Relaxed crystal structures

ScMnGe (Pnma), relaxed in r2SCAN:
{"group": "Pnma", "cell": {"a": 6.731, "b": 3.939, "c": 7.882}, "sites": [["Sc", "4c", 0.0337, 0.25, 0.1783], ["Mn", "4c", 0.1366, 0.25, 0.5594], ["Ge", "4c", 0.2584, 0.25, 0.872]]}

PrMnGe (P4/nmm), relaxed in r2SCAN:
{"group": "P4/nmm", "origin": 2, "cell": {"a": 4.204, "c": 7.504}, "sites": [["Pr", "2c", 0.25, 0.25, 0.6512], ["Mn", "2a", 0.75, 0.25, 0], ["Ge", "2c", 0.25, 0.25, 0.2133]]}
